Relaxed structures: P-4m2 InGaSb2(100) [zincblende (110)] on F-43m ScAuSn(110)

1 cell of InGaSb2(100) on 1 of ScAuSn(110), with [010] along [1-10]; the film is strained by +2.6% and +1.0% in the plane and −0.9% along its normal. The learned potential PET-MAD placed the film on the substrate, for up to three pairs of terminations. DFT then relaxed up to 6 Å on each side of the interface, with the rest of the substrate held and the rest of the film rigid, and the same atoms of each slab alone.

The interface (10 Au, 5 Ga, 5 In, 10 Sb, 10 Sc and 10 Sn atoms), relaxed in r2SCAN+rVV10:
50
Lattice="4.5607 0 0 0 6.4499 0 0 0 56" pbc="T T F"
Sn 2.275 0.13 6.532
Au 4.56 4.958 6.812
Sc 2.279 3.28 6.863
Sc 0.002 0.005 9.028
Sn 4.559 3.204 9.039
Au 2.281 1.576 9.055
Sn 2.28 0 11.326
Sc 2.28 3.225 11.326
Au 0 4.837 11.326
Sc 0 0 13.607
Au 2.28 1.613 13.607
Sn 0 3.225 13.607
Sn 2.28 0 15.887
Sc 2.28 3.225 15.887
Au 0 4.837 15.887
Sc 0 0 18.168
Au 2.28 1.613 18.168
Sn 0 3.225 18.168
Sn 2.28 0 20.448
Sc 2.28 3.225 20.448
Au 0 4.837 20.448
Sc 0 0 22.728
Au 2.28 1.613 22.728
Sn 0 3.225 22.728
Sc 2.281 3.226 25.016
Au 0.001 4.829 25.012
Sn 2.281 6.431 24.974
Au 2.282 1.61 27.21
Sn 0.001 3.176 27.293
Sc 0.001 6.436 27.253
Sb 2.281 6.385 29.433
Ga 0 4.71 29.514
In 2.281 1.659 31.648
Sb 0.001 3.335 31.748
Ga 0 4.907 33.92
Sb 2.281 6.377 33.879
In 2.28 1.666 36.104
Sb 0 3.356 36.102
Ga 0 4.882 38.305
Sb 2.281 6.357 38.307
In 2.28 1.666 40.51
Sb 0 3.356 40.509
Ga 0 4.882 42.712
Sb 2.281 6.357 42.713
In 2.28 1.666 44.917
Sb 0 3.356 44.915
Sb 2.285 6.313 47.122
Ga 0.004 4.84 47.165
In 2.273 2.115 48.771
Sb 4.556 3.553 49.508

The strained slab of P-4m2 InGaSb2(100) [zincblende (110)] alone (5 Ga, 5 In and 10 Sb atoms), relaxed in r2SCAN+rVV10:
20
Lattice="4.5607 0 0 0 6.4499 0 0 0 33.6" pbc="T T F"
Sb 2.284 0.066 6.641
Ga 0 5.345 7.49
In 2.288 1.638 9.02
Sb 0.007 3.333 9.203
Sb 2.285 6.395 11.317
Ga 0.003 4.905 11.372
In 2.279 1.671 13.554
Sb 4.56 3.36 13.553
Ga 4.559 4.886 15.756
Sb 2.28 6.362 15.757
In 2.279 1.671 17.961
Sb 4.56 3.36 17.959
Ga 4.559 4.886 20.163
Sb 2.28 6.362 20.164
In 2.279 1.671 22.367
Sb 4.56 3.36 22.366
Ga 0.004 4.844 24.615
Sb 2.284 6.317 24.573
In 2.272 2.119 26.222
Sb 4.555 3.557 26.959

The interface (10 Au, 5 Ga, 5 In, 10 Sb, 10 Sc and 10 Sn atoms), relaxed in r2SCAN+rVV10:
50
Lattice="4.5607 0 0 0 6.4499 0 0 0 57.6" pbc="T T F"
Sn 2.275 0.13 7.221
Au 4.56 4.958 7.501
Sc 2.279 3.28 7.552
Sc 0.002 0.005 9.717
Au 2.281 1.576 9.744
Sn 4.559 3.204 9.728
Sn 2.28 0 12.015
Sc 2.28 3.225 12.015
Au 0 4.837 12.015
Sc 0 0 14.296
Au 2.28 1.613 14.296
Sn 0 3.225 14.296
Sn 2.28 0 16.576
Sc 2.28 3.225 16.576
Au 0 4.837 16.576
Sc 0 0 18.857
Au 2.28 1.613 18.857
Sn 0 3.225 18.857
Sn 2.28 0 21.137
Sc 2.28 3.225 21.137
Au 0 4.837 21.137
Sc 0 0 23.417
Au 2.28 1.613 23.417
Sn 0 3.225 23.417
Sc 2.278 3.215 25.704
Au 4.559 4.837 25.692
Sn 2.278 6.42 25.671
Au 2.276 1.588 27.914
Sn 4.557 3.159 27.921
Sc 4.556 6.43 27.975
Sb 2.268 0.035 30.238
In 4.546 4.612 30.342
Ga 2.265 1.479 32.473
Sb 4.545 2.942 32.544
In 4.543 4.742 34.716
Sb 2.263 6.422 34.695
Ga 2.257 1.494 36.905
Sb 4.539 2.97 36.906
In 4.538 4.729 39.109
Sb 2.258 6.418 39.108
Ga 2.257 1.494 41.311
Sb 4.539 2.97 41.313
In 4.538 4.729 43.516
Sb 2.258 6.418 43.514
Ga 2.257 1.494 45.718
Sb 4.539 2.97 45.719
Sb 2.263 6.354 47.868
In 4.544 4.655 48.018
Ga 2.256 1.922 49.568
Sb 4.54 3.096 50.407

The strained slab of P-4m2 InGaSb2(100) [zincblende (110)] alone (5 Ga, 5 In and 10 Sb atoms), relaxed in r2SCAN+rVV10:
20
Lattice="4.5607 0 0 0 6.4499 0 0 0 33.6" pbc="T T F"
Sb 2.247 0.17 6.654
In 4.527 5.161 7.372
Ga 2.25 1.437 8.998
Sb 4.53 2.92 9.026
In 4.529 4.711 11.239
Sb 2.249 6.409 11.244
Ga 2.246 1.481 13.444
Sb 4.528 2.956 13.445
In 4.527 4.715 15.649
Sb 2.247 6.405 15.647
Ga 2.246 1.481 17.851
Sb 4.528 2.956 17.852
In 4.527 4.715 20.055
Sb 2.247 6.405 20.054
Ga 2.246 1.481 22.257
Sb 4.528 2.956 22.258
Sb 2.252 6.34 24.407
In 4.532 4.642 24.557
Ga 2.244 1.909 26.107
Sb 4.529 3.083 26.946
